Relaxed surfaces of Nb3S4 (P63/m)

Miller indices refer to the conventional cell with roughly a = 9.7 Å, c = 3.4 Å. A slab's termination, or an adsorbate's site, needn't be the most stable one. Unless it was free, the lattice is the bulk crystal's, which may come from another functional.

A (11-20) slab (12 Nb and 16 S atoms), relaxed in r2SCAN:
28
Lattice="3.3851 0 0 0 16.7107 0 0 0 24.4279" pbc="T T F"
S 0.846 10.829 7.442
S 0.846 7.556 8.129
S 0.846 3.056 8.366
Nb 2.539 9.314 8.46
Nb 2.539 12.281 8.926
Nb 0.846 5.288 9.255
S 0.846 14.01 9.355
Nb 2.539 3.204 10.129
S 2.539 0.467 10.435
S 2.539 10.472 10.583
S 2.539 5.568 10.951
Nb 0.846 12.23 11.153
Nb 0.846 15.773 11.562
S 0.846 2.83 12.118
S 2.539 13.881 12.31
Nb 2.539 0.938 12.866
Nb 2.539 4.481 13.275
S 0.846 11.143 13.477
S 0.846 6.238 13.845
S 0.846 16.244 13.993
Nb 0.846 13.506 14.299
S 2.539 2.701 15.073
Nb 2.539 11.422 15.173
Nb 0.846 4.429 15.502
Nb 0.846 7.397 15.968
S 2.539 13.655 16.062
S 2.539 9.155 16.299
S 2.539 5.881 16.986

A (11-20) slab with H added as an adsorbate (1 H, 24 Nb and 32 S atoms), relaxed in r2SCAN with the first 30 atoms held:
57
Lattice="6.7701 0 0 0 16.7107 0 0 0 24.4279" pbc="T T F"
S 0.846 10.829 6.192
S 4.231 10.829 6.192
S 0.846 7.556 6.879
S 4.231 7.556 6.879
S 0.846 3.056 7.116
S 4.231 3.056 7.116
Nb 2.539 9.314 7.21
Nb 5.924 9.314 7.21
Nb 2.539 12.281 7.676
Nb 5.924 12.281 7.676
Nb 0.846 5.288 8.005
Nb 4.231 5.288 8.005
S 0.846 14.01 8.105
S 4.231 14.01 8.105
Nb 2.539 3.204 8.879
Nb 5.924 3.204 8.879
S 2.539 0.467 9.185
S 5.924 0.467 9.185
S 2.539 10.472 9.333
S 5.924 10.472 9.333
S 2.539 5.568 9.701
S 5.924 5.568 9.701
Nb 0.846 12.23 9.903
Nb 4.231 12.23 9.903
Nb 0.846 15.773 10.312
Nb 4.231 15.773 10.312
S 0.846 2.83 10.868
S 4.231 2.83 10.868
S 2.539 13.881 11.06
S 5.924 13.881 11.06
Nb 2.545 0.945 11.614
Nb 5.917 0.948 11.604
Nb 5.925 4.438 12.032
Nb 2.531 4.452 12.042
S 0.83 11.212 12.25
S 4.248 11.212 12.294
S 0.836 6.179 12.66
S 4.235 6.174 12.651
S 0.843 16.265 12.737
S 4.235 16.256 12.739
Nb 0.853 13.605 12.996
Nb 4.239 13.571 13.064
S 2.536 2.631 13.806
S 5.92 2.616 13.775
Nb 5.974 11.448 14.017
Nb 2.495 11.531 13.988
Nb 0.819 4.331 14.272
Nb 4.251 4.331 14.269
S 2.532 9.041 14.3
Nb 1.001 7.297 14.784
Nb 4.053 7.291 14.769
S 5.946 13.726 14.805
S 2.526 13.805 14.792
S 5.9 8.969 14.998
H 0.863 11.286 15.013
S 5.915 5.71 15.706
S 2.529 5.696 15.831

A (11-20) slab (24 Nb and 32 S atoms), relaxed in r2SCAN with the first 30 atoms held:
56
Lattice="6.7701 0 0 0 16.7107 0 0 0 24.4279" pbc="T T F"
S 0.846 10.829 6.192
S 4.231 10.829 6.192
S 0.846 7.556 6.879
S 4.231 7.556 6.879
S 0.846 3.056 7.116
S 4.231 3.056 7.116
Nb 2.539 9.314 7.21
Nb 5.924 9.314 7.21
Nb 2.539 12.281 7.676
Nb 5.924 12.281 7.676
Nb 0.846 5.288 8.005
Nb 4.231 5.288 8.005
S 0.846 14.01 8.105
S 4.231 14.01 8.105
Nb 2.539 3.204 8.879
Nb 5.924 3.204 8.879
S 2.539 0.467 9.185
S 5.924 0.467 9.185
S 2.539 10.472 9.333
S 5.924 10.472 9.333
S 2.539 5.568 9.701
S 5.924 5.568 9.701
Nb 0.846 12.23 9.903
Nb 4.231 12.23 9.903
Nb 0.846 15.773 10.312
Nb 4.231 15.773 10.312
S 0.846 2.83 10.868
S 4.231 2.83 10.868
S 2.539 13.881 11.06
S 5.924 13.881 11.06
Nb 2.539 0.94 11.619
Nb 5.924 0.947 11.607
Nb 2.539 4.465 12.043
Nb 5.924 4.454 12.035
S 0.836 11.177 12.234
S 4.242 11.176 12.233
S 0.842 6.203 12.654
S 4.236 6.203 12.654
S 0.839 16.248 12.741
S 4.239 16.248 12.741
Nb 0.843 13.534 13.054
Nb 4.234 13.533 13.054
S 2.539 2.65 13.811
S 5.924 2.636 13.785
Nb 5.924 11.337 13.922
Nb 2.539 11.562 13.939
Nb 0.826 4.356 14.265
Nb 4.252 4.357 14.267
S 2.538 9.092 14.336
Nb 1.016 7.32 14.784
Nb 4.061 7.32 14.784
S 5.924 13.586 14.834
S 2.538 13.787 14.814
S 5.923 9.033 15.097
S 5.925 5.759 15.702
S 2.538 5.727 15.828
